Relaxed surfaces of Ni3Pd2Au (P-1)

Miller indices refer to the conventional cell with roughly a = 4.9 Å, b = 4.9 Å, c = 16.5 Å, alpha = 72.9°, beta = 107.4°, gamma = 120.0°. A slab's termination, or an adsorbate's site, needn't be the most stable one. Unless it was free, the lattice is the bulk crystal's, which may come from another functional.

A (001) slab (4 Au, 12 Ni and 8 Pd atoms, net moment 10.5 μB), relaxed in r2SCAN with the first 11 atoms held:
24
Lattice="4.8711 0 0 -2.4365 4.2228 0 0 0 27.5889" pbc="T T F"
Ni 0 0 11.511
Ni 2.436 0 11.511
Ni -1.218 2.111 11.511
Ni 1.217 2.111 11.511
Ni 1.216 3.516 13.438
Ni 0 1.409 13.555
Ni 2.439 1.406 13.552
Ni -1.222 3.517 13.55
Pd 1.218 0.719 15.761
Pd -1.219 2.115 15.769
Au 1.233 3.531 15.881
Au 1.215 0.698 7.083
Pd 3.65 2.106 7.301
Pd 1.214 3.514 7.308
Ni 1.218 0.704 9.538
Ni 3.653 0.706 9.497
Ni -0.004 2.813 9.496
Ni 2.437 2.814 9.494
Pd 4.446 0.729 18.137
Pd 2.013 2.109 18.134
Au -0.453 3.536 18.137
Pd 2.836 0.699 20.425
Pd 2.823 3.51 20.427
Au 0.403 2.096 20.499

A (001) slab (4 Au, 12 Ni and 8 Pd atoms, net moment 10.4 μB), relaxed in r2SCAN:
24
Lattice="4.8711 0 0 -2.4365 4.2228 0 0 0 27.5367" pbc="T T F"
Au 2.933 0.703 7.095
Pd 0.457 2.135 7.17
Pd -1.979 3.496 7.169
Au 1.245 0.702 9.399
Pd -1.187 2.115 9.525
Pd 1.248 3.512 9.531
Ni 3.658 0.709 11.732
Ni -0.001 2.82 11.727
Ni 2.44 2.811 11.728
Ni 1.217 0.706 11.844
Ni 0 0 13.768
Ni 2.436 0 13.768
Ni -1.218 2.111 13.768
Ni 1.217 2.111 13.768
Ni 1.217 3.517 15.693
Ni -0.006 1.411 15.808
Ni 2.436 1.403 15.81
Ni -1.224 3.514 15.804
Pd 1.186 0.711 18.006
Pd 3.622 2.107 18.012
Au 1.19 3.521 18.137
Pd 4.413 0.727 20.367
Pd 1.977 2.088 20.367
Au -0.498 3.52 20.442
